Relaxed surfaces of ZnLiAlS3 (P21)

Miller indices refer to the conventional cell with roughly a = 7.8 Å, b = 6.2 Å, c = 10.1 Å, beta = 101.1°. A slab's termination, or an adsorbate's site, needn't be the most stable one. Unless it was free, the lattice is the bulk crystal's, which may come from another functional.

A (101) slab (8 Al, 8 Li, 24 S and 8 Zn atoms), relaxed in r2SCAN:
48
Lattice="6.2258 0 0 0 13.639 0 0 0 24.9002" pbc="T T F"
S 0.656 2.57 6.972
Li 3.001 2.879 7.238
S 3.896 5.041 7.599
Zn 5.989 4.35 8.011
S 0.66 12.646 7.983
Li 3.025 12.717 8.156
Al 0.073 1.118 8.548
S 4.001 1.17 8.675
S 0.771 9.116 8.89
Zn 2.918 9.119 9.532
Al 0.064 11.161 9.55
Al 3.148 5.354 9.646
S 3.996 11.111 9.63
S 0.878 5.457 9.711
Zn 0.019 7.505 10.401
S 3.911 7.348 10.484
S 0.892 1.739 10.578
Al 3.148 1.775 10.668
S 3.851 3.851 11.22
Li 0.08 3.875 11.391
S 0.799 11.662 11.635
Zn 3.141 11.822 11.724
Li 0.043 0.256 12.2
S 3.848 0.325 12.28
S 0.735 7.94 12.62
Li 3.156 8.009 12.7
Zn 0.028 10.082 13.177
S 3.912 10.242 13.265
Li 3.193 4.39 13.509
S 0.739 4.414 13.68
Al 0.035 6.49 14.232
S 4.004 6.526 14.322
S 0.798 0.917 14.417
Zn 3.132 0.76 14.5
S 3.991 2.808 15.189
Al 0.035 2.911 15.254
S 0.883 10.793 15.27
Al 3.177 10.743 15.35
Zn 6.031 12.785 15.369
S 3.883 12.788 16.01
S 0.888 7.095 16.225
Al 3.186 7.147 16.352
Li 6.138 9.187 16.744
Zn 2.876 3.915 16.889
S 3.773 9.258 16.917
S 0.783 3.224 17.301
Li 6.114 5.386 17.662
S 3.769 5.695 17.928

A (001) slab (8 Al, 8 Li, 24 S and 8 Zn atoms), relaxed in r2SCAN:
48
Lattice="6.2258 0 0 0 7.7379 0 0 0 31.5326" pbc="T T F"
S 3.797 5.7 6.882
S 3.786 1.68 6.999
Zn 5.898 1.725 7.592
Zn 5.878 5.642 7.595
Al 3.164 7.522 7.978
S 0.853 7.553 7.979
Li 3.153 3.724 8.061
S 0.704 3.681 8.252
S 3.838 7.546 10.194
Li 0.058 7.637 10.308
Al 0.035 3.783 10.434
S 4.004 3.848 10.395
S 0.9 5.643 11.331
Al 3.171 5.716 11.326
Li 3.193 1.82 11.405
S 0.746 1.921 11.49
S 3.853 5.825 13.488
Al 0.042 1.955 13.649
Li 0.048 5.79 13.583
S 4.007 1.927 13.688
Zn 3.152 3.893 14.631
S 0.811 0.087 14.651
S 0.811 3.79 14.696
Zn 3.152 7.728 14.674
S 3.923 3.947 16.837
Zn 0.039 0.01 16.858
Zn 0.039 3.845 16.902
S 3.924 7.651 16.881
S 0.894 5.811 17.844
Li 3.161 1.948 17.949
Al 3.155 5.783 17.884
S 0.74 1.913 18.045
S 3.859 5.817 20.042
Li 0.08 5.918 20.127
Al 0.058 2.022 20.207
S 4.013 2.094 20.202
S 0.891 3.89 21.137
Al 3.148 3.955 21.099
Li 3.171 0.101 21.224
S 0.725 0.192 21.339
S 3.817 4.057 23.281
Li 0.04 4.014 23.472
Al 0.051 0.215 23.554
S 3.966 0.185 23.553
Zn 2.765 2.096 23.938
Zn 2.785 6.013 23.94
S 0.673 6.058 24.534
S 0.684 2.038 24.651

A (100) slab (8 Al, 8 Li, 24 S and 8 Zn atoms), relaxed in r2SCAN with the first 19 atoms held:
48
Lattice="6.2258 0 0 0 9.9652 0 0 0 28.448" pbc="T T F"
Li 0.004 1.827 11.296
S 3.804 1.899 11.317
Al 3.111 7.526 12.042
S 0.849 7.595 12.064
Li 0.018 5.383 12.549
S 3.808 5.408 12.451
Zn 3.101 1.064 13.401
S 0.761 1.122 13.49
S 3.874 8.844 13.709
Zn 6.214 8.901 13.798
Li 3.131 4.582 14.65
S 0.695 4.557 14.748
S 3.962 2.37 15.136
Al 6.224 2.439 15.157
S 0.691 8.066 15.882
Li 3.117 8.138 15.903
S 3.964 5.944 16.45
Al 0 5.967 16.377
S 0.762 1.72 17.146
S 0.616 3.264 7.081
Li 2.994 3.007 7.306
S 3.951 0.858 7.44
Al 5.944 1.477 7.974
S 0.627 6.783 8.142
Li 2.973 6.758 8.43
Al 0.031 4.75 8.73
S 3.964 4.586 8.821
S 0.789 0.342 9.516
Zn 3.152 0.443 9.578
Zn 0.001 8.087 9.914
S 3.878 8.243 10.063
S 0.841 4.014 10.721
Al 3.101 4.003 10.824
Zn 3.108 1.776 17.214
Zn 6.211 9.518 17.567
S 3.868 9.58 17.685
S 0.851 5.389 18.371
Al 3.119 5.379 18.466
S 3.829 3.256 18.903
Li 0.05 3.216 18.997
Al 3.127 8.842 19.695
S 0.834 8.941 19.694
Li 6.125 6.773 20.06
S 3.74 6.726 20.157
Zn 2.758 2.139 20.614
Zn 6.036 0.692 20.848
S 0.711 2.659 21.236
S 3.853 0.255 21.333
